Relaxed crystal structures

EuNiIn2 (Cmcm), relaxed in PBE:
{"group": "Cmcm", "cell": {"a": 4.396, "b": 10.623, "c": 7.734}, "sites": [["Eu", "4c", 0, 0.0592, 0.25], ["Ni", "4c", 0, 0.7797, 0.25], ["In", "8f", 0, 0.3482, 0.0527]]}

EuAuIn2 (Cmcm), relaxed in PBE:
{"group": "Cmcm", "cell": {"a": 4.701, "b": 11.193, "c": 7.651}, "sites": [["Eu", "4c", 0, 0.0765, 0.25], ["Au", "4c", 0, 0.7899, 0.25], ["In", "8f", 0, 0.365, 0.0508]]}

BaAuIn2 (Cmcm), relaxed in PBE:
{"group": "Cmcm", "cell": {"a": 4.658, "b": 12.429, "c": 8.11}, "sites": [["Ba", "4c", 0, 0.0542, 0.25], ["Au", "4c", 0, 0.7759, 0.25], ["In", "8f", 0, 0.3422, 0.0561]]}

YbAuIn2 (Cmcm), relaxed in PBE:
{"group": "Cmcm", "cell": {"a": 4.589, "b": 10.899, "c": 7.694}, "sites": [["Yb", "4c", 0, 0.0754, 0.25], ["Au", "4c", 0, 0.7886, 0.25], ["In", "8f", 0, 0.366, 0.0494]]}

LaAuIn2 (Cmcm), relaxed in PBE:
{"group": "Cmcm", "cell": {"a": 4.82, "b": 11.232, "c": 7.463}, "sites": [["La", "4c", 0, 0.0855, 0.25], ["Au", "4c", 0, 0.7969, 0.25], ["In", "8f", 0, 0.3702, 0.0491]]}

EuAu2In (Cmcm), relaxed in PBE:
{"group": "Cmcm", "cell": {"a": 4.191, "b": 12.404, "c": 7.417}, "sites": [["Eu", "4c", 0, 0.0447, 0.25], ["In", "4c", 0, 0.7656, 0.25], ["Au", "8f", 0, 0.3822, 0.0522]]}

LaAu2In (Cmcm), relaxed in PBE:
{"group": "Cmcm", "cell": {"a": 4.377, "b": 12.023, "c": 7.358}, "sites": [["La", "4c", 0, 0.0601, 0.25], ["In", "4c", 0, 0.7756, 0.25], ["Au", "8f", 0, 0.3819, 0.0527]]}

BaAu2In (Cmcm), relaxed in PBE:
{"group": "Cmcm", "cell": {"a": 4.425, "b": 13.149, "c": 7.583}, "sites": [["Ba", "4c", 0, 0.0425, 0.25], ["In", "4c", 0, 0.7636, 0.25], ["Au", "8f", 0, 0.3622, 0.0591]]}

CaAu2In (Cmcm), no spin, relaxed in PBE:
{"group": "Cmcm", "cell": {"a": 3.964, "b": 12.703, "c": 7.39}, "sites": [["Ca", "4c", 0, 0.0383, 0.25], ["In", "4c", 0, 0.7598, 0.25], ["Au", "8f", 0, 0.3856, 0.0495]]}

NdAu2In (Fm-3m), no spin, relaxed in PBE:
{"group": "Fm-3m", "cell": {"a": 7.146}, "sites": [["Nd", "4a", 0, 0, 0], ["In", "4b", 0.5, 0.5, 0.5], ["Au", "8c", 0.25, 0.25, 0.25]]}

NdAu2In (Cmcm), no spin, relaxed in PBE:
{"group": "Cmcm", "cell": {"a": 4.053, "b": 12.481, "c": 7.498}, "sites": [["Nd", "4c", 0, 0.0441, 0.25], ["In", "4c", 0, 0.7656, 0.25], ["Au", "8f", 0, 0.3835, 0.0506]]}

SrAu2In (Cmcm), relaxed in PBE:
{"group": "Cmcm", "cell": {"a": 4.51, "b": 11.92, "c": 7.416}, "sites": [["Sr", "4c", 0, 0.0593, 0.25], ["In", "4c", 0, 0.7727, 0.25], ["Au", "8f", 0, 0.3792, 0.0572]]}
